Relaxed structures: RhCu5

Films of RhCu5 with (10-10) faces were cut to different thicknesses. Each has the bulk's composition, and bare surfaces. Indices refer to the conventional cell of the ordered crystal (R32). On the hexagonal axes of the simpler crystal in which Cu and Rh aren't told apart, (10-10) is of the type {11-20}. The in-plane lattice was held at the bulk's, and all atoms relaxed.

The (10-10) surface of RhCu5 (R32), 3.8 Å film, relaxed in r2SCAN:
18
Lattice="12.647 0 0 0 4.434 0 0 0 15.5634" pbc="T T F"
Cu 6.315 3.713 6.546
Rh 4.246 2.231 6.564
Cu 0.042 2.274 6.581
Cu 8.395 2.258 6.564
Cu 2.141 3.649 6.601
Cu 10.55 3.627 6.623
Cu 10.527 1.451 7.731
Cu 4.223 0.032 7.77
Rh 8.431 0.024 7.782
Cu 12.64 0.032 7.793
Cu 2.108 1.413 7.782
Cu 6.336 1.451 7.832
Cu 6.313 3.627 8.94
Rh 12.616 2.231 9
Cu 4.174 2.274 8.983
Cu 8.468 2.258 9
Cu 2.075 3.649 8.962
Cu 10.548 3.713 9.018

The (10-10) surface of RhCu5 (R32), 3.8 Å film, relaxed in PBEsol:
18
Lattice="12.5973 0 0 0 4.4154 0 0 0 15.5634" pbc="T T F"
Rh 4.23 2.212 6.573
Cu 8.357 2.247 6.567
Cu 0.042 2.26 6.577
Cu 2.138 3.637 6.601
Cu 10.505 3.617 6.619
Cu 6.284 3.703 6.553
Cu 10.485 1.449 7.727
Cu 4.206 0.026 7.779
Rh 8.398 0.024 7.782
Cu 12.59 0.026 7.785
Cu 2.1 1.411 7.782
Cu 6.311 1.449 7.836
Cu 6.291 3.617 8.944
Cu 8.439 2.247 8.996
Rh 12.566 2.212 8.991
Cu 4.158 2.26 8.986
Cu 2.061 3.637 8.962
Cu 10.512 3.703 9.011

The (10-10) surface of RhCu5 (R32), 5.1 Å film, relaxed in r2SCAN:
24
Lattice="12.647 0 0 0 4.434 0 0 0 16.838" pbc="T T F"
Rh 4.219 2.222 6.486
Cu 0.034 2.284 6.549
Cu 8.415 2.273 6.647
Cu 6.307 3.679 6.637
Cu 2.146 3.63 6.684
Cu 10.536 3.644 6.678
Cu 0.007 0.047 7.667
Cu 2.128 1.427 7.722
Cu 6.313 1.472 7.698
Cu 10.545 1.459 7.678
Cu 4.226 0.001 7.784
Rh 8.428 0.032 7.825
Rh 0.004 2.249 9.013
Cu 4.205 2.218 9.054
Cu 6.303 3.644 9.116
Cu 2.118 3.689 9.14
Cu 8.425 2.264 9.171
Cu 10.534 3.676 9.16
Cu 0.016 0.056 10.191
Cu 6.286 1.413 10.154
Cu 10.542 1.427 10.16
Cu 2.124 1.462 10.201
Cu 8.397 0.067 10.289
Rh 4.213 0.005 10.352

The (10-10) surface of RhCu5 (R32), 5.1 Å film, relaxed in PBEsol:
24
Lattice="12.5973 0 0 0 4.4154 0 0 0 16.838" pbc="T T F"
Rh 4.202 2.21 6.503
Cu 0.034 2.272 6.557
Cu 8.384 2.26 6.647
Cu 6.284 3.666 6.636
Cu 2.136 3.621 6.68
Cu 10.495 3.631 6.677
Cu 0.006 0.043 7.677
Cu 2.117 1.425 7.729
Cu 6.292 1.466 7.705
Cu 10.504 1.454 7.686
Cu 4.209 0 7.783
Rh 8.396 0.03 7.823
Rh 0.002 2.237 9.015
Cu 4.189 2.207 9.055
Cu 6.281 3.633 9.109
Cu 2.107 3.674 9.133
Cu 8.392 2.251 9.161
Cu 10.492 3.661 9.152
Cu 0.014 0.052 10.191
Cu 6.262 1.413 10.158
Cu 10.5 1.423 10.161
Cu 2.114 1.458 10.202
Rh 4.196 0.003 10.335
Cu 8.364 0.064 10.281

The (10-10) surface of RhCu5 (R32), 6.4 Å film, relaxed in r2SCAN:
30
Lattice="12.647 0 0 0 4.434 0 0 0 18.1126" pbc="T T F"
Rh 4.209 2.219 6.527
Cu 0.037 2.274 6.582
Cu 8.42 2.257 6.607
Cu 2.13 3.65 6.643
Cu 10.561 3.638 6.615
Cu 6.297 3.671 6.612
Cu 0.001 0.029 7.711
Rh 8.435 0.023 7.73
Cu 10.545 1.46 7.707
Cu 4.222 0.005 7.754
Cu 2.116 1.445 7.766
Cu 6.324 1.476 7.763
Cu 4.205 2.218 9.025
Cu 10.551 3.722 9.048
Rh 0 2.197 9.056
Cu 8.442 2.218 9.087
Cu 2.096 3.722 9.065
Cu 6.324 3.705 9.056
Cu 10.531 1.445 10.346
Cu 6.323 1.476 10.35
Rh 4.212 0.023 10.383
Cu 8.425 0.005 10.358
Cu 12.646 0.029 10.401
Cu 2.102 1.46 10.406
Cu 4.227 2.257 11.506
Cu 12.61 2.274 11.531
Cu 2.086 3.638 11.498
Cu 10.517 3.65 11.47
Cu 6.35 3.671 11.501
Rh 8.438 2.219 11.586

The (10-10) surface of RhCu5 (R32), 6.4 Å film, relaxed in PBEsol:
30
Lattice="12.5973 0 0 0 4.4154 0 0 0 18.1126" pbc="T T F"
Rh 4.193 2.206 6.541
Cu 8.386 2.244 6.609
Cu 0.037 2.262 6.589
Cu 2.124 3.64 6.646
Cu 10.519 3.626 6.62
Cu 6.271 3.659 6.615
Cu 0.001 0.027 7.723
Rh 8.401 0.021 7.735
Cu 10.503 1.455 7.715
Cu 4.206 0.003 7.763
Cu 2.107 1.443 7.774
Cu 6.3 1.471 7.767
Cu 4.19 2.207 9.032
Cu 10.507 3.704 9.047
Rh 0 2.19 9.056
Cu 8.408 2.207 9.081
Cu 2.09 3.704 9.065
Cu 6.299 3.69 9.056
Cu 8.391 0.003 10.349
Cu 10.49 1.443 10.338
Cu 6.297 1.471 10.346
Cu -0.001 0.027 10.389
Rh 4.196 0.021 10.378
Cu 2.094 1.455 10.397
Cu 4.211 2.244 11.504
Cu 12.561 2.262 11.523
Cu 2.078 3.626 11.493
Cu 10.474 3.64 11.467
Cu 6.326 3.659 11.498
Rh 8.405 2.206 11.571

The (10-10) surface of RhCu5 (R32), 7.6 Å film, relaxed in r2SCAN:
36
Lattice="12.647 0 0 0 4.434 0 0 0 19.3872" pbc="T T F"
Rh 4.213 2.205 6.478
Cu 0.037 2.26 6.559
Cu 8.421 2.261 6.606
Cu 6.297 3.662 6.633
Cu 2.134 3.632 6.656
Cu 10.564 3.635 6.655
Cu 0.011 0.024 7.728
Cu 4.222 0.003 7.749
Cu 2.126 1.431 7.745
Cu 6.314 1.473 7.746
Cu 10.545 1.454 7.716
Rh 8.433 0.029 7.755
Rh 0 2.218 9.022
Cu 4.206 2.23 9.011
Cu 8.443 2.239 9.074
Cu 2.1 3.714 9.092
Cu 6.32 3.711 9.087
Cu 10.552 3.725 9.103
Cu 8.419 0.022 10.313
Cu 2.115 1.497 10.295
Cu 6.311 1.508 10.284
Cu 10.543 1.494 10.3
Cu 0.009 0.013 10.377
Rh 4.215 0.001 10.365
Rh 8.43 2.246 11.632
Cu 12.641 2.22 11.638
Cu 2.09 3.648 11.642
Cu 10.549 3.69 11.641
Cu 4.205 2.241 11.659
Cu 6.317 3.671 11.671
Cu 2.082 1.415 12.731
Cu 6.299 1.418 12.733
Cu 4.178 0.043 12.828
Cu 8.441 0.044 12.782
Cu 10.566 1.445 12.754
Rh 0.003 4.422 12.909

The (10-10) surface of RhCu5 (R32), 7.6 Å film, relaxed in PBEsol:
36
Lattice="12.5973 0 0 0 4.4154 0 0 0 19.3872" pbc="T T F"
Rh 4.195 2.195 6.502
Cu 0.035 2.249 6.568
Cu 8.387 2.249 6.614
Cu 6.271 3.651 6.638
Cu 2.125 3.624 6.659
Cu 10.52 3.622 6.659
Cu 0.009 0.022 7.736
Cu 10.503 1.448 7.726
Cu 4.204 0.001 7.762
Rh 8.399 0.026 7.763
Cu 2.114 1.429 7.754
Cu 6.291 1.468 7.754
Rh 0 2.209 9.025
Cu 4.191 2.218 9.022
Cu 8.41 2.227 9.076
Cu 2.093 3.697 9.093
Cu 6.295 3.695 9.087
Cu 10.508 3.707 9.103
Cu 8.387 0.019 10.311
Cu 2.106 1.489 10.294
Cu 6.288 1.5 10.285
Cu 10.501 1.488 10.3
Cu 0.009 0.011 10.365
Rh 4.2 0.001 10.362
Rh 8.397 2.233 11.625
Cu 12.592 2.209 11.625
Cu 2.085 3.637 11.633
Cu 10.505 3.675 11.633
Cu 4.19 2.23 11.651
Cu 6.294 3.656 11.661
Cu 2.074 1.417 12.728
Cu 6.276 1.415 12.728
Cu 10.525 1.443 12.749
Cu 4.164 0.041 12.819
Cu 8.409 0.041 12.773
Rh 0.004 4.402 12.886
